Relaxed structures from a DFT study of Fe on In's site in In2O3 (Ia-3); on the In site with 6 O at a mean 2.18 Å

They can include metastable forms, forms that only their symmetry keeps from distorting, and reference structures, such as a clean host or a free molecule. Many lattices were held, and may come from another functional. Learned potentials proposed many of the starting structures, and made any amorphous part.

A supercell with the defect (1 Fe, 63 In and 96 O atoms, charge +2, net moment 3 μB), relaxed in HSE06:
160
Lattice="0 -10.157 -10.157 0 -10.157 10.157 -10.157 0 10.157" pbc="T T T"
In -2.165 -10.177 -7.626
O -0.963 -11.575 -6.502
O -1.399 -8.809 -6.129
In -2.548 -12.357 -5.083
In 0 -5.079 -5.079
O -1.419 -13.889 -4.115
O -3.647 -8.818 -4.127
O -4.114 -11.576 -3.732
O -1.349 -11.127 -3.699
O -0.969 -6.51 -3.747
In 0 -12.705 -2.885
In -2.198 -5.096 -2.554
In -2.2 -15.241 -2.548
In -2.885 -10.157 -2.548
In -0.02 -17.784 -2.165
In -5.084 -12.705 -2.2
O -3.732 -14.272 -1.419
O -6.503 -11.119 -1.418
O -1.346 -9.192 -1.427
O -4.11 -8.742 -1.352
O -0.951 -3.659 -1.359
O -0.97 -13.857 -1.349
O -1.418 -16.661 -0.963
O -3.7 -11.506 -0.97
O -1.415 -6.415 -0.971
In -0.008 -15.241 0.013
In -2.548 -13.042 0
In -7.626 -12.322 -0.02
In 0 -10.157 0
In -5.084 -10.144 -0.008
In -2.537 -7.961 -0.004
In -5.078 -5.078 0
In -2.53 -2.891 -0.049
Fe -0.001 -0.001 -0.001
O -1.243 -1.236 0.766
O -3.644 -16.593 0.974
O -1.426 -11.502 0.965
O -6.498 -8.798 0.95
O -3.646 -6.41 0.968
O -0.766 -19.071 1.236
O -8.921 -10.921 1.243
O -4.127 -13.804 1.34
O -6.13 -11.556 1.348
O -0.965 -8.73 1.345
O -4.092 -3.639 1.33
O -1.353 -14.268 1.415
O -3.741 -9.186 1.415
O -6.426 -6.043 1.434
O -1.348 -4.027 1.399
In -0.004 -12.694 2.196
In -5.06 -7.604 2.198
In -2.885 -15.23 2.543
In -2.195 -10.153 2.537
In -7.266 -10.109 2.53
In -2.88 -5.059 2.536
In -5.098 -12.693 2.881
In -10.109 -7.627 2.891
In 0 -7.609 2.885
In -5.084 -2.542 2.885
O -1.331 -16.221 3.639
O -3.747 -11.125 3.647
O -1.34 -6.03 3.647
O -3.72 -0.974 3.645
O -4.104 -16.655 3.733
O -6.425 -14.262 3.659
O -9.183 -13.801 3.721
O -0.972 -11.572 3.741
O -8.798 -9.206 3.659
O -6.044 -8.722 3.731
O -4.098 -6.491 3.735
O -6.422 -4.099 3.665
O -3.666 -13.892 4.099
O -6.519 -11.487 4.093
O -1.415 -8.804 4.11
O -8.723 -6.426 4.114
O -3.66 -3.732 4.105
In -2.536 -17.434 5.059
In -5.078 -15.235 5.079
In -7.615 -13.042 5.084
In -2.554 -12.355 5.06
In -10.144 -10.165 5.073
In -5.079 -10.157 5.078
In -0.013 -10.149 5.084
In -7.604 -7.959 5.096
In -2.542 -7.271 5.073
In -5.079 -5.079 5.078
In 0 -5.079 5.079
In -7.621 -2.881 5.098
In -5.079 0 5.079
O -1.434 -13.888 6.042
O -8.742 -11.509 6.047
O -6.497 -16.582 6.052
O -3.639 -8.827 6.063
O -6.491 -6.421 6.058
O -6.058 -13.822 6.421
O -4.114 -11.591 6.426
O -9.185 -8.742 6.416
O -0.974 -6.513 6.436
O -6.053 -3.659 6.425
O -6.437 -19.34 6.513
O -3.735 -16.215 6.491
O -8.817 -14.284 6.51
O -1.359 -11.108 6.498
O -6.41 -9.189 6.51
O -3.732 -6.052 6.497
O -8.826 -4.094 6.518
In -5.073 -17.772 7.272
In -0.048 -12.687 7.265
In -5.059 -7.621 7.276
In -7.276 -15.255 7.621
In -7.961 -10.161 7.62
In -2.892 -10.205 7.627
In -7.271 -5.084 7.615
In -5.097 -12.71 7.959
In -10.153 -7.62 7.961
O -3.731 -14.271 8.723
O -6.416 -11.128 8.742
O -8.804 -6.046 8.742
O -6.064 -16.674 8.826
O -8.808 -16.287 8.758
O -9.192 -11.584 8.812
O -4.026 -8.757 8.809
O -6.03 -6.51 8.817
O -1.236 -9.394 8.915
O -9.393 -1.243 8.922
O -6.51 -13.904 9.189
O -3.659 -11.516 9.206
O -8.731 -8.812 9.192
O -6.513 -3.721 9.183
O -8.915 -19.078 9.392
In -10.149 -5.073 10.144
In -7.627 -17.423 10.205
In -7.62 -12.352 10.161
In -5.073 -10.17 10.165
In -2.53 -7.992 10.178
In -7.609 -7.272 10.157
In -5.078 -5.079 10.157
O -8.741 -13.899 11.129
O -6.458 -8.808 11.127
O -8.738 -3.654 11.12
O -9.205 -16.655 11.516
O -6.047 -11.572 11.51
O -9.186 -6.458 11.506
O -8.811 -11.122 11.584
O -3.655 -9.195 11.576
O -6.425 -6.042 11.576
In -10.136 -2.53 12.322
In -5.074 -7.609 12.357
In -7.959 -15.218 12.71
In -7.272 -10.157 12.705
In -7.957 -5.073 12.705
O -9.188 -13.804 13.904
O -8.808 -9.187 13.857
O -6.043 -8.738 13.889
O -6.51 -11.496 14.284
O -8.738 -6.425 14.272
In -7.609 -7.957 15.241
O -8.758 -11.505 16.287
O -9.194 -8.739 16.66
In -7.992 -10.137 17.784

A supercell with the defect (1 Fe, 63 In and 96 O atoms, charge +2, net moment 5 μB), relaxed in HSE06:
160
Lattice="0 -10.157 -10.157 0 -10.157 10.157 -10.157 0 10.157" pbc="T T T"
In -0.026 -10.14 -10.112
In -2.209 -10.155 -7.601
In 0.001 -7.617 -7.268
O -0.977 -11.579 -6.412
O -1.435 -8.818 -6.042
In -2.533 -12.37 -5.079
In -0.01 -10.161 -5.064
O -1.417 -13.913 -4.099
O -3.704 -8.811 -4.106
O -4.126 -11.579 -3.735
O -0.967 -6.492 -3.741
O -1.365 -11.14 -3.645
In -2.183 -15.252 -2.539
In -2.903 -10.155 -2.541
In -2.195 -5.081 -2.543
In -0.009 -17.8 -2.189
In -5.064 -12.743 -2.242
In 0 -7.612 -2.199
O -6.825 -10.988 -1.605
O -3.725 -14.267 -1.428
O -1.37 -9.181 -1.418
O -0.971 -13.827 -1.336
O -4.132 -8.741 -1.342
O -0.937 -3.607 -1.333
O -1.415 -16.595 -0.975
O -3.804 -11.501 -0.983
O -1.417 -6.404 -0.976
In -0.005 -15.254 0.009
In -5.076 -15.232 -0.001
In -2.556 -13.04 -0.005
In -0.006 -10.156 -0.006
In -5.088 -10.105 0.016
In -2.533 -7.949 0.008
In -5.072 -5.069 0.004
In -2.544 -2.872 0.009
In -7.612 -12.379 0.061
O -3.657 -16.571 0.967
O -1.454 -11.496 0.951
O -6.529 -8.813 0.951
O -3.652 -6.416 0.968
O -1.424 -1.337 0.989
O -0.971 -18.88 1.342
O -4.121 -13.805 1.333
O -6.051 -11.552 1.28
O -4.103 -3.654 1.345
O -1.349 -14.265 1.419
O -8.815 -11.117 1.41
O -3.742 -9.17 1.427
O -0.973 -8.739 1.352
O -6.417 -6.052 1.417
O -1.34 -4.105 1.417
In -0.006 -12.702 2.183
In -5.078 -7.602 2.202
In -0.012 -2.548 2.216
In -2.887 -15.235 2.535
In -2.191 -10.151 2.542
In -7.289 -10.143 2.547
In -2.877 -5.078 2.542
In -5.081 -12.693 2.87
In -0.003 -7.618 2.886
In -5.084 -2.552 2.883
O -1.344 -16.21 3.647
O -3.737 -11.122 3.641
O -4.113 -16.657 3.733
O -6.422 -14.263 3.654
O -9.187 -13.821 3.747
O -0.952 -11.579 3.74
O -8.827 -9.186 3.662
O -6.058 -8.735 3.722
O -4.098 -6.506 3.736
O -1.34 -6.053 3.663
O -6.42 -4.103 3.663
O -3.745 -0.986 3.66
O -3.659 -13.889 4.092
O -6.5 -11.504 4.074
O -1.388 -8.824 4.135
O -8.731 -6.413 4.096
O -3.656 -3.742 4.112
In -2.545 -17.43 5.072
In -5.071 -15.226 5.07
In -0.001 -15.24 5.051
In -7.617 -13.043 5.081
In -2.553 -12.347 5.057
In -5.081 -10.155 5.073
In -7.624 -7.963 5.081
In -2.537 -7.284 5.077
In -5.075 -5.098 5.066
In -7.604 -2.863 5.102
In -5.074 -0.021 5.066
O -1.439 -13.901 6.031
O -8.74 -11.51 6.049
O -3.654 -8.822 6.047
O -6.501 -6.425 6.048
O -6.48 -16.609 6.052
O -6.048 -13.825 6.419
O -4.1 -11.581 6.413
O -9.191 -8.739 6.424
O -0.932 -6.556 6.414
O -6.052 -3.68 6.414
O -3.728 -16.201 6.493
O -8.811 -14.285 6.517
O -1.322 -11.124 6.483
O -6.422 -9.19 6.494
O -3.72 -6.057 6.499
O -8.814 -4.075 6.474
O -6.469 -19.39 6.556
In -0.03 -12.724 7.185
In -5.057 -17.746 7.283
In -10.155 -12.704 7.28
In -5.077 -7.617 7.272
In -7.271 -15.243 7.62
In -7.963 -10.158 7.618
In -2.888 -10.16 7.614
In -7.28 -5.079 7.606
In -5.079 -12.696 7.958
O -8.805 -16.295 8.737
O -3.716 -14.259 8.735
O -6.422 -11.129 8.739
O -1.317 -9.202 8.739
O -8.812 -6.026 8.733
O -6.044 -16.653 8.813
O -9.19 -11.576 8.815
O -4.101 -8.732 8.814
O -6.051 -6.469 8.808
O -8.661 -19.173 9.027
O -9.377 -1.689 8.97
O -6.501 -13.898 9.183
O -3.654 -11.494 9.182
O -8.746 -8.803 9.185
O -6.48 -3.652 9.165
In -7.602 -17.441 10.141
In -7.621 -12.356 10.154
In -5.083 -10.162 10.161
In -2.553 -7.959 10.159
In -7.62 -7.27 10.156
In -10.152 -5.079 10.169
O -8.738 -13.908 11.125
O -6.502 -8.81 11.139
O -8.731 -3.743 11.153
O -9.173 -16.692 11.479
O -6.058 -11.581 11.509
O -9.185 -6.504 11.506
O -8.829 -11.129 11.578
O -3.736 -9.186 11.581
O -6.422 -6.042 11.571
In -5.076 -7.615 12.347
In -7.951 -15.231 12.693
In -7.281 -10.166 12.687
In -7.96 -5.086 12.705
O -9.176 -13.78 13.908
O -8.801 -9.197 13.856
O -6.038 -8.749 13.908
O -6.529 -11.493 14.284
O -8.734 -6.432 14.27
In -10.132 -10.177 15.24
In -7.578 -7.941 15.189
In -10.154 -5.084 15.24
O -8.646 -11.385 16.435
O -9.031 -8.814 16.666
Fe -7.887 -9.972 17.669
